Relaxed structures: P3121 Te(10-10) on F-43m CdSe(110)

1 cell of Te(10-10) on 1 of CdSe(110), with [1-210] along [1-10]; the film is strained by +2.7% and −3.3% in the plane and −0.6% along its normal. The learned potential PET-MAD placed the film on the substrate, for up to three pairs of terminations. DFT then relaxed up to 6 Å on each side of the interface, with the rest of the substrate held and the rest of the film rigid, and the same atoms of each slab alone.

The strained slab of P3121 Te(10-10) alone (Te18), relaxed in r2SCAN+rVV10:
18
Lattice="4.3211 0 0 0 6.1109 0 0 0 34.56" pbc="T T F"
Te 1.393 4.786 6.667
Te 4.02 2.731 7.594
Te 1.442 0.684 8.632
Te 3.613 4.674 10.506
Te 1.893 2.612 11.516
Te 3.635 0.583 12.518
Te 1.468 4.649 14.344
Te 4.054 2.612 15.36
Te 1.474 0.583 16.362
Te 3.628 4.649 18.188
Te 1.893 2.612 19.205
Te 3.635 0.583 20.207
Te 1.468 4.649 22.032
Te 4.054 2.612 23.049
Te 1.45 0.55 24.038
Te 3.597 4.512 25.95
Te 1.875 2.473 27.041
Te 3.558 0.422 27.938
